Relaxed surfaces of Tm8Te (P-62m)

Miller indices refer to the conventional cell with roughly a = 9.1 Å, c = 3.7 Å. A slab's termination, or an adsorbate's site, needn't be the most stable one. Unless it was free, the lattice is the bulk crystal's, which may come from another functional.

A (0001) slab (3 Te and 24 Tm atoms), relaxed in r2SCAN with the first 9 atoms held:
27
Lattice="9.0465 0 0 -4.5232 7.8345 0 0 0 24.6616" pbc="T T F"
Te 0 0 11.395
Tm 3.511 0 11.395
Tm -1.756 3.041 11.395
Tm 2.768 4.794 11.395
Tm 6.563 0 13.267
Tm 1.242 2.151 13.267
Tm 4.523 2.611 13.267
Tm 0 5.223 13.267
Tm -3.282 5.684 13.267
Te 0 0 7.418
Tm 3.461 0 7.824
Tm -1.73 2.997 7.824
Tm 2.793 4.837 7.824
Tm 6.631 0 9.512
Tm 1.208 2.092 9.512
Tm -3.315 5.742 9.512
Tm 4.523 2.611 9.694
Tm 0 5.223 9.694
Te 0 0 15.069
Tm 3.508 0 15.146
Tm -1.754 3.038 15.146
Tm 2.769 4.796 15.146
Tm 6.662 0 16.909
Tm 1.192 2.065 16.909
Tm 4.523 2.611 16.913
Tm 0 5.223 16.913
Tm -3.331 5.77 16.909

A (11-21) slab (4 Te and 32 Tm atoms), relaxed in r2SCAN with the first 18 atoms held:
36
Lattice="9.7909 0 0 -2.7472 9.3976 0 0 0 25.3956" pbc="T T F"
Tm 7.76 5.999 10.534
Tm 3.58 9.131 10.534
Tm 6.109 3.08 10.857
Tm 1.242 6.727 10.857
Tm 3.296 0.811 11.326
Tm -0.146 3.391 11.326
Tm 6.854 9.144 11.331
Tm 4.728 6.308 11.835
Te 2.864 3.822 11.977
Tm 7.76 1.644 13.419
Tm -0.599 7.91 13.419
Tm 7.541 4.991 13.742
Tm 2.674 8.638 13.742
Tm 1.242 1.657 14.216
Tm 4.728 2.722 14.211
Tm 1.286 5.302 14.211
Tm 6.16 8.218 14.72
Te 4.297 5.732 14.861
Tm 6.498 4.327 7.756
Tm 2.33 7.452 7.756
Tm 4.675 1.371 8.208
Tm 0.004 4.872 8.208
Tm 8.247 1.517 8.557
Tm -0.858 8.342 8.557
Te 1.534 2.047 8.68
Tm 5.512 7.354 8.703
Tm 3.409 4.548 9.075
Tm 3.527 0.288 16.143
Tm -0.713 3.466 16.143
Tm 6.75 1.045 16.566
Tm -0.891 6.773 16.566
Tm 2.677 3.571 16.874
Tm 6.026 4.679 17.089
Tm 2.8 7.096 17.089
Tm 0.487 0.65 17.457
Te 5.768 7.695 17.918

A (10-10) slab (2 Te and 16 Tm atoms), relaxed in r2SCAN with the first 6 atoms held:
18
Lattice="3.7447 0 0 0 9.0465 0 0 0 28.8183" pbc="T T F"
Tm 0 1.012 13.334
Te 0 4.523 13.334
Tm 1.872 7.007 13.334
Tm 1.872 3.282 15.484
Tm 1.872 0 15.945
Tm 0 6.279 16.375
Tm 1.872 7.891 7.765
Tm 1.872 4.487 7.993
Tm 0 1.713 8.696
Tm 0 6.248 10.227
Tm 1.872 9.014 10.783
Tm 1.872 3.286 11.157
Tm 0 1.752 18.141
Tm 1.872 4.531 18.551
Tm 1.872 7.806 19.066
Tm 1.872 2.452 21.092
Tm 0 5.568 21.076
Te 0 9.041 21.161

A (11-20) slab (3 Te and 24 Tm atoms), relaxed in r2SCAN with the first 12 atoms held:
27
Lattice="3.7447 0 0 0 15.669 0 0 0 28.1263" pbc="T T F"
Tm 0 3.041 11.43
Tm 0 12.628 11.43
Tm 0 7.834 12.173
Te 0 0 13.185
Tm 1.872 5.223 13.185
Tm 1.872 10.446 13.185
Tm 1.872 2.151 14.427
Tm 1.872 13.518 14.427
Tm 1.872 7.834 15.225
Tm 0 4.794 15.953
Tm 0 10.875 15.953
Tm 0 0 16.696
Tm 0 0 7.772
Tm 1.872 2.597 8.636
Tm 1.872 13.072 8.636
Te 0 7.834 8.841
Tm 1.872 5.737 9.95
Tm 1.872 9.932 9.95
Tm 1.872 0 10.704
Tm 1.872 2.59 17.656
Tm 1.872 13.079 17.656
Te 0 7.834 17.775
Tm 1.872 5.579 18.912
Tm 1.872 10.09 18.912
Tm 1.872 0 19.711
Tm 0 2.997 20.35
Tm 0 12.672 20.35

A (20-21) slab (4 Te and 32 Tm atoms), relaxed in r2SCAN with the first 16 atoms held:
36
Lattice="9.0465 0 0 4.5232 10.8383 0 0 0 25.3796" pbc="T T F"
Tm 4.523 8.357 10.511
Tm 10.288 8.024 10.83
Tm 3.511 5.175 10.962
Te 9.046 5.175 10.962
Tm 1.242 2.327 11.095
Tm 4.523 1.994 11.414
Tm 7.291 9.961 11.568
Tm 6.563 6.469 12.316
Tm 7.291 2.977 13.064
Tm 9.046 0.106 13.218
Tm 10.288 10.611 13.537
Tm 3.511 7.763 13.669
Te 9.046 7.763 13.669
Tm 10.288 4.914 13.802
Tm 4.523 4.581 14.12
Tm 2.768 1.71 14.275
Tm 4.606 6.064 7.932
Tm 11.519 8.573 7.87
Te 9.191 2.46 8.095
Tm 10.263 5.389 8.204
Tm 3.377 2.794 8.442
Tm 5.674 10.485 8.416
Tm 8.979 10.468 8.892
Tm 7.518 7.449 9.042
Tm 6.664 3.842 9.529
Tm 7.3 0.348 10.291
Tm 6.581 9.01 15.035
Tm 7.465 5.473 15.567
Tm 8.988 2.481 15.716
Tm 5.636 2.429 16.238
Tm 12.484 10.127 16.247
Tm 10.254 7.439 16.425
Te 9.266 10.374 16.628
Tm 2.499 4.171 16.782
Tm 4.606 6.916 16.75
Tm 1.969 0.58 17.452

A (21-30) slab (4 Te and 32 Tm atoms), relaxed in r2SCAN with the first 15 atoms held:
36
Lattice="3.7447 0 0 0 23.9347 0 0 0 28.4698" pbc="T T F"
Tm 1.872 15.219 11.75
Tm 0 22.327 11.936
Tm 1.872 6.838 12.099
Te 0 1.71 13.086
Tm 1.872 9.788 13.608
Tm 0 17.76 13.572
Tm 0 12.912 13.748
Tm 1.872 4.056 13.898
Tm 1.872 20.515 14.073
Tm 1.872 23.767 14.711
Tm 0 6.94 14.897
Tm 1.872 15.387 15.06
Te 0 10.258 16.047
Tm 0 2.373 16.533
Tm 1.872 18.337 16.569
Tm 0 0.702 7.771
Tm 1.872 3.429 8.074
Tm 1.872 6.728 8.905
Tm 1.872 22.234 9.109
Te 0 17.11 10.305
Tm 1.872 1.258 10.632
Tm 0 4.369 10.718
Tm 0 9.139 10.73
Tm 1.872 11.929 11.042
Tm 1.872 19.382 10.992
Tm 0 21.443 16.704
Tm 1.872 12.687 16.826
Tm 1.872 5.096 16.994
Tm 1.872 8.267 17.651
Tm 0 15.607 17.795
Tm 1.872 23.91 17.962
Te 0 18.752 18.973
Tm 1.872 2.905 19.501
Tm 0 5.994 19.556
Tm 1.872 21.107 19.7
Tm 0 0.02 20.665

A (21-31) slab (5 Te and 40 Tm atoms), relaxed in r2SCAN with the first 17 atoms held:
45
Lattice="9.7909 0 0 -1.315 11.6704 0 0 0 26.012" pbc="T T F"
Tm 0.548 11.157 10.988
Tm 7.76 6.882 11.261
Tm 6.854 10.127 11.256
Tm 1.242 7.668 11.394
Tm 6.109 4.134 12.295
Tm 4.728 7.503 12.445
Tm -0.146 4.551 12.673
Tm 6.328 0.811 12.81
Te 2.864 5.129 13.197
Tm 3.296 2.051 13.311
Tm 9.601 1.021 13.579
Tm -0.599 9.446 13.584
Tm 2.674 10.232 13.717
Tm 7.541 6.698 14.618
Tm 6.16 10.067 14.768
Tm 1.286 7.115 14.996
Tm 7.76 3.376 15.132
Tm 1.898 10.913 7.895
Tm 2.079 2.6 7.984
Te 0.167 0.071 8.194
Tm 2.278 7.516 8.226
Tm 5.518 11.241 8.234
Tm -0.861 8.699 8.756
Tm 6.325 4.348 8.869
Tm 5.487 7.712 9.134
Tm -0.075 5.189 9.256
Tm 4.634 1.597 10.008
Tm 3.313 4.999 10.153
Tm 8.253 2.001 10.336
Tm 3.578 9.962 10.53
Te 1.43 2.575 10.884
Te 4.281 7.703 15.51
Tm 4.666 4.548 15.592
Tm 1.299 3.613 15.726
Tm 2.131 0.225 15.774
Tm 5.456 1.109 16.038
Tm -0.848 9.138 16.913
Tm 9.06 1.186 17.191
Tm 2.881 9.719 17.338
Tm 9.129 5.654 17.405
Tm 6.109 7.309 17.849
Te 5.952 10.468 17.896
Tm 3.084 2.336 18.03
Tm 2.942 5.976 17.971
Tm 6.284 3.891 18.22

A (31-40) slab (5 Te and 40 Tm atoms), relaxed in r2SCAN with the first 21 atoms held:
45
Lattice="3.7447 0 0 0 32.6176 0 0 0 28.1243" pbc="T T F"
Tm 0 28.779 11.639
Tm 1.872 25.656 11.783
Te 0 17.563 11.996
Tm 1.872 19.974 12.592
Tm 1.872 31.363 12.72
Tm 0 9.755 13.196
Tm 0 22.937 13.325
Tm 1.872 12.545 13.444
Tm 0 4.944 13.812
Tm 1.872 15.841 13.785
Tm 1.872 1.82 13.956
Te 0 26.345 14.169
Tm 1.872 28.756 14.765
Tm 1.872 7.527 14.893
Tm 0 18.537 15.369
Tm 0 31.718 15.498
Tm 1.872 21.327 15.617
Tm 0 13.725 15.984
Tm 1.872 24.623 15.958
Tm 1.872 10.602 16.129
Te 0 2.509 16.342
Te 0 0.197 7.834
Tm 1.872 2.527 8.351
Tm 0 24.889 8.958
Tm 0 5.526 9.125
Tm 1.872 27.625 9.078
Tm 1.872 31.039 9.453
Te 0 8.82 9.846
Tm 1.872 11.182 10.511
Tm 1.872 22.619 10.489
Tm 0 1.037 11.023
Tm 1.872 3.844 11.294
Tm 0 14.228 11.287
Tm 1.872 7.121 11.608
Tm 1.872 4.992 16.897
Tm 1.872 16.309 17.164
Tm 0 7.895 17.58
Tm 0 27.282 17.573
Tm 1.872 30.083 17.701
Tm 0 22.54 18.034
Tm 1.872 0.697 18.083
Tm 1.872 19.514 18.219
Tm 1.872 25.072 19.341
Tm 0 31.251 20.178
Tm 1.872 28.335 20.359
